Relaxed structures from a DFT study of these cases:
- the reaction Mg* + Cl* + iPrOH(g) → Mg(OiPr)* + HCl(g) at a top Mg atom (originally bonded to 5 Cl) on MgCl2(10-14)
- the reaction Mg(OiPr)* + Cl* → Mg vacancy + MgCl(OiPr)(g) at a top Mg atom (originally bonded to 5 Cl) on MgCl2(10-14)
- the reaction Mg* + 2 Cl* → Mg vacancy + MgCl2(g) at a top Mg atom (originally bonded to 5 Cl) on MgCl2(10-14)
- the reaction Mg* + 2 Cl* + iPrOH(g) → Mg vacancy + MgCl(OiPr)(g) + HCl(g) at a top Mg atom (originally bonded to 5 Cl) on MgCl2(10-14)
- the etch reaction MgCl2(s) + iPrOH(g) → MgCl(OiPr)(g) + HCl(g) of bulk MgCl2 (R-3m)
- a top Mg atom (originally bonded to 5 Cl) carrying 1 OiPr (the surface has 1 Cl fewer) on MgCl2(10-14)

They can include metastable forms and reference structures, such as a clean host or a free molecule. Learned potentials proposed many of the starting structures, and made any amorphous part.

A slab (C3Cl47H7Mg24O), relaxed in r2SCAN+rVV10 with the first 18 atoms held:
82
Lattice="13.0282 0 0 -5.1109 11.9838 0 0 0 27.5" pbc="T T F"
Cl 9.892 1.832 6.002
Cl 6.869 3.83 6.003
Cl 3.846 5.826 6.003
Cl 0.823 7.823 6.002
Cl -2.2 9.82 6
Cl 7.805 11.818 6
Cl 5.068 1.102 6.438
Cl 2.045 3.099 6.439
Cl -0.978 5.096 6.438
Cl 9.027 7.093 6.437
Cl 6.004 9.091 6.437
Cl 2.981 11.088 6.437
Mg 7.574 1.609 6.532
Mg 4.551 3.606 6.533
Mg 1.528 5.603 6.533
Mg -1.496 7.6 6.531
Mg 8.51 9.597 6.531
Mg 5.486 11.595 6.531
Mg 4.951 0.934 8.925
Mg 1.94 2.93 8.918
Mg -1.089 4.934 8.918
Mg 8.919 6.924 8.924
Mg 5.896 8.927 8.919
Mg 2.872 10.925 8.918
Cl 2.5 0.511 8.99
Cl 7.43 1.388 8.96
Cl -0.511 2.514 8.973
Cl 4.412 3.386 8.956
Cl 9.491 4.503 8.983
Cl 1.386 5.386 8.955
Cl 6.466 6.506 8.977
Cl -1.642 7.386 8.955
Cl 3.442 8.497 8.959
Cl 8.363 9.379 8.961
Cl 0.422 10.499 8.972
Cl 5.342 11.375 8.959
Cl 4.893 0.843 11.443
Cl 1.895 2.851 11.428
Cl 6.969 3.956 11.437
Cl -1.145 4.861 11.43
Cl 3.933 5.936 11.432
Cl 8.855 6.829 11.446
Cl 0.889 7.947 11.426
Cl 5.813 8.824 11.447
Cl -2.115 9.963 11.437
Cl 2.813 10.81 11.44
Mg 2.424 0.424 11.529
Cl 10.012 1.957 11.477
Mg -0.556 2.44 11.485
Mg 9.442 4.403 11.513
Mg 6.41 6.404 11.493
Mg 3.36 8.381 11.462
Mg 0.353 10.411 11.488
Cl 7.86 11.966 11.5
Mg 6.845 3.681 13.845
Mg 3.78 5.68 13.846
Mg 0.72 7.704 13.842
Mg 9.976 1.688 13.918
Cl -0.602 2.357 13.937
Cl 3.231 8.204 13.948
Mg -2.285 9.768 13.852
Mg 7.566 11.784 13.944
Cl 2.322 0.25 14.003
Cl 9.314 4.225 14.003
Cl 6.273 6.22 13.973
Cl 0.249 10.219 13.968
Cl 7.585 1.439 14.26
Cl 8.404 9.538 14.269
Cl 4.523 3.468 14.389
Cl 1.455 5.486 14.376
Cl -1.597 7.531 14.393
O 10.81 0 14.531
H 5.706 9.316 14.984
H 3.925 11.071 15.045
C 4.908 11.263 15.496
C 5.532 9.934 15.864
H 6.484 10.079 16.381
H 9.361 1.101 16.5
H 4.865 9.386 16.533
C 9.838 0.145 16.735
H 10.809 0.344 17.197
H 4.09 11.631 17.468

A slab (C3Cl47H7Mg24O), relaxed in r2SCAN+rVV10 with the first 18 atoms held:
82
Lattice="13.0282 0 0 -5.1109 11.9838 0 0 0 27.5" pbc="T T F"
Cl 9.892 1.832 6.002
Cl 6.869 3.83 6.003
Cl 3.846 5.826 6.003
Cl 0.823 7.823 6.002
Cl -2.2 9.82 6
Cl 7.805 11.818 6
Cl 5.068 1.102 6.438
Cl 2.045 3.099 6.439
Cl -0.978 5.096 6.438
Cl 9.027 7.093 6.437
Cl 6.004 9.091 6.437
Cl 2.981 11.088 6.437
Mg 7.574 1.609 6.532
Mg 4.551 3.606 6.533
Mg 1.528 5.603 6.533
Mg -1.496 7.6 6.531
Mg 8.51 9.597 6.531
Mg 5.486 11.595 6.531
Mg 4.955 0.942 8.911
Mg 1.906 2.935 8.94
Mg -1.072 4.903 8.938
Mg 8.925 6.929 8.912
Mg 5.897 8.927 8.911
Mg 2.872 10.927 8.911
Cl 2.498 0.518 8.96
Cl 7.426 1.396 8.953
Cl -0.513 2.512 9.04
Cl 4.387 3.388 8.964
Cl 9.5 4.505 8.964
Cl 1.387 5.388 8.967
Cl 6.469 6.504 8.96
Cl -1.629 7.363 8.962
Cl 3.444 8.503 8.967
Cl 8.37 9.381 8.952
Cl 0.419 10.501 8.955
Cl 5.342 11.376 8.953
Mg 2.434 0.396 11.448
Cl 4.891 0.843 11.418
Cl 9.96 1.951 11.395
Cl 6.941 3.965 11.428
Cl 8.863 6.837 11.418
Cl 0.922 7.964 11.444
Cl 5.845 8.837 11.423
Cl -2.107 9.925 11.411
Cl 2.807 10.842 11.424
Cl 7.877 11.94 11.42
Cl 1.847 2.822 11.504
Mg 9.422 4.403 11.456
Cl -1.144 4.806 11.504
Cl 3.938 5.971 11.455
Mg 6.415 6.419 11.471
Mg 3.395 8.429 11.478
Mg 0.356 10.413 11.465
Mg -0.609 2.38 11.714
O 12.08 1.885 13.726
Mg 9.949 1.629 13.788
Mg 6.851 3.738 13.848
Mg -2.301 9.729 13.832
Mg 7.648 11.833 13.82
Cl 2.371 0.219 13.894
Cl 9.332 4.28 13.9
Mg 3.842 5.796 13.874
Mg 0.778 7.819 13.862
Cl 6.328 6.264 13.961
Cl 3.301 8.291 13.962
Cl 0.241 10.267 13.955
Cl 5.364 11.356 14.319
Cl 7.601 1.538 14.392
Cl 4.518 3.558 14.42
Cl 1.506 5.614 14.418
Cl -1.545 7.53 14.397
Cl 8.419 9.601 14.421
H -0.834 3.791 14.54
H 1.465 2.743 14.602
C -0.686 2.758 14.875
C 0.726 2.591 15.385
H 0.869 1.594 15.817
H 10.311 2.627 15.761
C 11.367 2.447 16.006
H 0.921 3.319 16.173
H 11.479 1.419 16.356
H 11.562 3.115 16.846

A slab (C3Cl47H7Mg24O), relaxed in r2SCAN+rVV10 with the first 18 atoms held:
82
Lattice="13.0282 0 0 -5.1109 11.9838 0 0 0 27.5" pbc="T T F"
Cl 9.892 1.832 6.002
Cl 6.869 3.83 6.003
Cl 3.846 5.826 6.003
Cl 0.823 7.823 6.002
Cl -2.2 9.82 6
Cl 7.805 11.818 6
Cl 5.068 1.102 6.438
Cl 2.045 3.099 6.439
Cl -0.978 5.096 6.438
Cl 9.027 7.093 6.437
Cl 6.004 9.091 6.437
Cl 2.981 11.088 6.437
Mg 7.574 1.609 6.532
Mg 4.551 3.606 6.533
Mg 1.528 5.603 6.533
Mg -1.496 7.6 6.531
Mg 8.51 9.597 6.531
Mg 5.486 11.595 6.531
Mg 4.958 0.933 8.923
Mg 1.946 2.937 8.912
Mg -1.092 4.942 8.914
Mg 8.915 6.922 8.926
Mg 5.894 8.923 8.922
Mg 2.869 10.92 8.921
Cl 2.504 0.512 8.986
Cl 7.435 1.386 8.962
Cl -0.51 2.521 8.979
Cl 4.42 3.386 8.953
Cl 9.49 4.5 8.996
Cl 1.387 5.392 8.952
Cl 6.466 6.5 8.98
Cl -1.647 7.393 8.953
Cl 3.438 8.494 8.958
Cl 8.361 9.379 8.961
Cl 0.414 10.496 8.979
Cl 5.341 11.374 8.961
Cl 4.903 0.84 11.443
Cl 1.922 2.87 11.41
Cl -1.145 4.893 11.417
Cl 3.934 5.927 11.434
Cl 0.877 7.946 11.434
Cl 5.812 8.819 11.443
Cl 2.804 10.805 11.441
Cl 12.989 0.015 11.521
Mg 2.441 0.442 11.513
Cl 10.037 1.959 11.545
Mg -0.537 2.481 11.485
Cl 6.983 3.946 11.463
Mg 9.45 4.406 11.532
Mg 6.407 6.398 11.5
Cl 8.852 6.833 11.451
Mg 3.357 8.376 11.461
Cl -2.141 9.971 11.472
Mg 0.344 10.404 11.5
Cl -0.515 2.506 13.914
Mg 6.862 3.685 13.876
Mg 3.778 5.683 13.852
Mg 0.707 7.709 13.852
Cl 3.228 8.19 13.933
Mg -2.328 9.777 13.892
Cl 2.364 0.298 14.001
Mg 10.03 1.742 14.004
Cl 9.33 4.26 14.027
Cl 6.276 6.221 13.979
Cl 0.233 10.218 13.982
Mg 7.704 11.934 13.963
Cl 7.636 1.458 14.348
Cl 4.531 3.47 14.398
Cl 1.454 5.502 14.411
Cl -1.625 7.539 14.395
Cl 8.363 9.657 14.457
O 10.987 0.147 14.647
H 5.075 9.701 15.4
H 3.74 10.84 15.619
C 4.705 10.518 16.017
C 5.689 11.666 15.995
H 6.655 11.291 16.369
H 9.382 1.207 16.59
H 11.094 1.663 16.829
C 10.373 0.842 16.884
H 4.558 10.147 17.035
H 10.299 0.534 17.928

A slab (C3Cl47H7Mg24O), relaxed in r2SCAN+rVV10 with the first 18 atoms held:
82
Lattice="13.0282 0 0 -5.1109 11.9838 0 0 0 27.5" pbc="T T F"
Cl 9.892 1.832 6.002
Cl 6.869 3.83 6.003
Cl 3.846 5.826 6.003
Cl 0.823 7.823 6.002
Cl -2.2 9.82 6
Cl 7.805 11.818 6
Cl 5.068 1.102 6.438
Cl 2.045 3.099 6.439
Cl -0.978 5.096 6.438
Cl 9.027 7.093 6.437
Cl 6.004 9.091 6.437
Cl 2.981 11.088 6.437
Mg 7.574 1.609 6.532
Mg 4.551 3.606 6.533
Mg 1.528 5.603 6.533
Mg -1.496 7.6 6.531
Mg 8.51 9.597 6.531
Mg 5.486 11.595 6.531
Mg 4.951 0.944 8.915
Cl 7.419 1.399 8.948
Mg 1.903 2.939 8.943
Mg -1.073 4.9 8.933
Mg 8.932 6.931 8.915
Mg 5.904 8.924 8.906
Mg 2.866 10.927 8.905
Cl 5.341 11.371 8.947
Cl 2.5 0.522 8.974
Cl -0.512 2.509 9.028
Cl 4.384 3.396 8.967
Cl 9.496 4.511 8.959
Cl 1.389 5.395 8.971
Cl 6.471 6.501 8.978
Cl -1.621 7.366 8.964
Cl 3.443 8.496 8.981
Cl 8.381 9.378 8.95
Cl 0.414 10.496 8.98
Cl 9.946 1.949 11.322
Cl 4.893 0.868 11.421
Cl 8.886 6.835 11.426
Cl 5.878 8.854 11.404
Cl 2.815 10.873 11.402
Cl 7.89 11.919 11.404
Mg 2.438 0.42 11.471
Cl 1.825 2.836 11.506
Cl 6.943 3.985 11.456
Mg 9.425 4.401 11.456
Cl -1.148 4.795 11.487
Mg 6.433 6.437 11.492
Mg 3.418 8.456 11.477
Cl -2.086 9.948 11.472
Mg 0.371 10.436 11.496
Cl 3.95 5.996 11.582
Cl 0.947 7.977 11.584
Mg -0.623 2.354 11.721
Mg 9.866 1.548 13.686
O 11.992 1.752 13.68
Mg 7.578 11.757 13.8
Cl 2.346 0.304 13.918
Mg 6.867 3.756 13.876
Cl 9.374 4.192 13.915
Cl 3.439 8.479 13.919
Mg -2.247 9.806 13.897
Mg 3.979 5.975 14.033
Cl 6.45 6.325 13.994
Mg 0.919 7.988 14.035
Cl 0.285 10.399 13.999
Cl 7.544 1.514 14.343
H -0.591 4.345 14.264
Cl 5.27 11.292 14.274
Cl 8.459 9.599 14.437
Cl 4.554 3.678 14.495
Cl -1.425 7.629 14.495
H 0.88 3.403 14.59
C -0.132 3.622 14.938
C -0.926 2.35 15.006
Cl 1.817 6.016 15.056
H 11.083 2.601 15.362
H 0.716 1.16 15.768
H -0.056 4.085 15.922
C -0.33 1.37 16.007
H 12.119 0.442 16.079
H -0.34 1.809 17.005

A molecule (C3ClH7MgO), relaxed in r2SCAN+rVV10:
13
C3ClH7MgO
Mg -1.975 1.983 0.176
Cl -3.345 3.602 0.67
O -0.888 0.677 -0.249
C 0.04 -0.341 -0.46
C -0.106 -1.419 0.606
C 1.452 0.228 -0.483
H -0.16 -0.801 -1.441
H 0.107 -0.997 1.592
H -1.123 -1.813 0.612
H 0.584 -2.247 0.431
H 1.688 0.676 0.486
H 2.19 -0.549 -0.691
H 1.538 1 -1.249
